Relaxed point defects in MgCu5Ga7 (Imm2)

Each is one defect in a periodic cell, named by the atoms that it adds and removes. Nearby atoms may have rearranged, and its site needn't be the most stable one. Unless it was free, the lattice is the bulk crystal's, which may come from another functional.

One Mg vacancy (Cu20Ga28Mg3), relaxed in r2SCAN:
51
Lattice="5.102 0 -8.4686 5.102 0 8.4686 -5.102 -8.7514 0" pbc="T T T"
Ga 2.551 -4.376 -7.244
Cu 1.304 -6.558 -6.319
Cu 3.798 -2.194 -6.319
Ga 5.102 0 -5.572
Mg 2.551 -4.376 -4.438
Ga 0 -5.939 -4.283
Ga 5.102 -2.812 -4.283
Ga 2.548 -7.279 -4.163
Ga 2.554 -1.472 -4.163
Ga 5.102 0 -3.008
Cu -1.26 -6.565 -2.089
Cu 1.26 -6.565 -2.089
Cu 3.829 -6.526 -2.141
Ga 0 -4.376 -2.147
Ga 5.102 -4.375 -2.147
Cu 1.273 -2.225 -2.141
Cu 3.842 -2.186 -2.089
Cu 6.362 -2.186 -2.089
Cu 2.556 0 -2.116
Cu 7.648 0 -2.116
Ga 2.551 -4.376 -1.291
Mg 5.102 0 -0.152
Ga -2.63 -7.234 -0.075
Ga 2.63 -7.234 -0.075
Ga 2.472 -1.517 -0.075
Ga 7.732 -1.517 -0.075
Ga 5.102 -6.057 0.069
Ga 0 -5.844 0.076
Ga 5.102 -2.908 0.076
Ga 0 -2.694 0.069
Ga 2.551 -4.376 1.224
Ga 2.541 0 2.049
Ga 7.663 0 2.049
Cu -1.28 -6.586 2.106
Cu 1.28 -6.586 2.106
Cu 3.798 -6.558 2.15
Cu 0 -4.368 2.117
Cu 5.102 -4.384 2.117
Cu 1.304 -2.194 2.15
Cu 3.822 -2.165 2.106
Cu 6.382 -2.165 2.106
Ga 5.102 0 3.033
Mg 2.551 -4.376 4.031
Ga 0 -5.954 4.164
Ga 5.102 -2.798 4.164
Ga 2.554 -7.279 4.305
Ga 2.548 -1.472 4.305
Ga 5.102 0 5.678
Cu 1.273 -6.526 6.327
Cu 3.829 -2.225 6.327
Ga 2.551 -4.376 7.178

One Cu vacancy (Cu19Ga28Mg4), relaxed in r2SCAN:
51
Lattice="5.102 0 -8.4686 5.102 0 8.4686 -5.102 -8.7514 0" pbc="T T T"
Ga 2.556 -4.403 -7.216
Cu 1.275 -6.589 -6.337
Cu 3.807 -2.19 -6.342
Ga 5.086 -0.007 -5.533
Mg 2.57 -4.364 -4.402
Ga 0.011 -5.997 -4.258
Ga 5.103 -2.714 -4.28
Ga 2.549 -1.424 -4.161
Ga 2.403 -7.247 -4.018
Ga 0.049 -8.73 -2.954
Ga 0.132 -4.498 -2.166
Ga 5.095 -4.39 -2.247
Cu -1.198 -6.597 -2.087
Cu 3.856 -6.587 -2.085
Cu 1.255 -2.211 -2.12
Cu 3.825 -2.214 -2.097
Cu 6.355 -2.194 -2.096
Cu 2.561 -0.006 -2.05
Cu 7.662 -0.015 -2.023
Ga 2.583 -4.419 -1.304
Ga 2.387 -7.046 -0.183
Mg 5.104 -0.056 -0.152
Mg 5.004 -8.701 -0.141
Ga -2.546 -7.187 -0.053
Ga 7.668 -1.671 -0.064
Ga 2.514 -1.585 -0.048
Ga -0.026 -5.86 0.08
Ga 5.12 -5.822 0.076
Ga 5.089 -2.965 0.068
Ga 0.01 -2.92 0.082
Ga 2.545 -4.382 1.261
Ga 2.546 -8.741 1.963
Ga -2.55 -8.741 2.101
Cu -1.311 -6.569 2.149
Cu 1.286 -6.583 2.123
Cu 3.81 -6.588 2.107
Cu 1.306 -2.195 2.135
Cu 6.391 -2.184 2.135
Cu 3.836 -2.147 2.104
Cu -0.002 -4.387 2.21
Cu 5.084 -4.385 2.184
Ga 0.006 -8.748 2.962
Mg 2.507 -4.396 4.07
Ga -0.018 -6.066 4.191
Ga 5.088 -2.821 4.182
Ga 2.6 -7.311 4.317
Ga 2.577 -1.465 4.336
Ga 5.094 -0.017 5.517
Cu 1.296 -6.541 6.349
Cu 3.844 -2.307 6.338
Ga 2.571 -4.409 7.155

One Ga vacancy (Cu20Ga27Mg4), relaxed in r2SCAN:
51
Lattice="5.102 0 -8.4686 5.102 0 8.4686 -5.102 -8.7514 0" pbc="T T T"
Ga 2.54 -4.361 -7.185
Cu 3.832 -2.144 -6.414
Cu 1.276 -6.543 -6.295
Ga 0 -8.702 -5.497
Mg 2.616 -4.359 -4.307
Ga 5.102 -2.704 -4.32
Ga 2.5 -7.302 -4.169
Ga 0 -5.736 -4.159
Ga 2.499 -1.42 -4.168
Ga 0 -8.726 -2.95
Cu 3.829 -6.517 -2.16
Ga 5.102 -4.363 -2.174
Cu 3.829 -2.209 -2.159
Cu 6.375 -2.209 -2.159
Cu -1.247 -6.519 -2.129
Cu 1.247 -6.519 -2.129
Cu 1.247 -2.206 -2.129
Cu -2.551 -8.738 -2.027
Cu 2.551 -8.738 -2.027
Ga 2.371 -4.362 -1.34
Mg 0 -8.619 -0.117
Ga -2.587 -7.062 -0.079
Ga 2.587 -7.062 -0.079
Ga 0 -5.668 -0.065
Ga 0 -3.055 -0.063
Ga 2.586 -1.661 -0.079
Ga 7.618 -1.661 -0.079
Ga 5.102 -5.817 0.071
Ga 5.102 -2.908 0.07
Ga 2.562 -4.361 1.283
Ga -2.553 -8.736 1.986
Ga 2.553 -8.736 1.986
Cu -1.269 -6.578 2.052
Cu 1.269 -6.578 2.052
Cu 1.27 -2.144 2.055
Cu 3.826 -6.543 2.174
Cu 0 -4.361 2.211
Cu 5.102 -4.36 2.166
Cu 3.827 -2.176 2.172
Cu 6.377 -2.176 2.172
Ga 5.102 -0.02 2.97
Ga 0 -6.018 4.148
Mg 2.486 -4.359 4.161
Ga 2.602 -7.302 4.3
Ga 5.102 -2.986 4.311
Ga 2.603 -1.42 4.301
Ga 0 -8.749 5.519
Cu 1.273 -6.517 6.309
Cu 3.855 -2.206 6.339
Ga 2.731 -4.362 7.129
Mg 5.102 -0.11 8.354
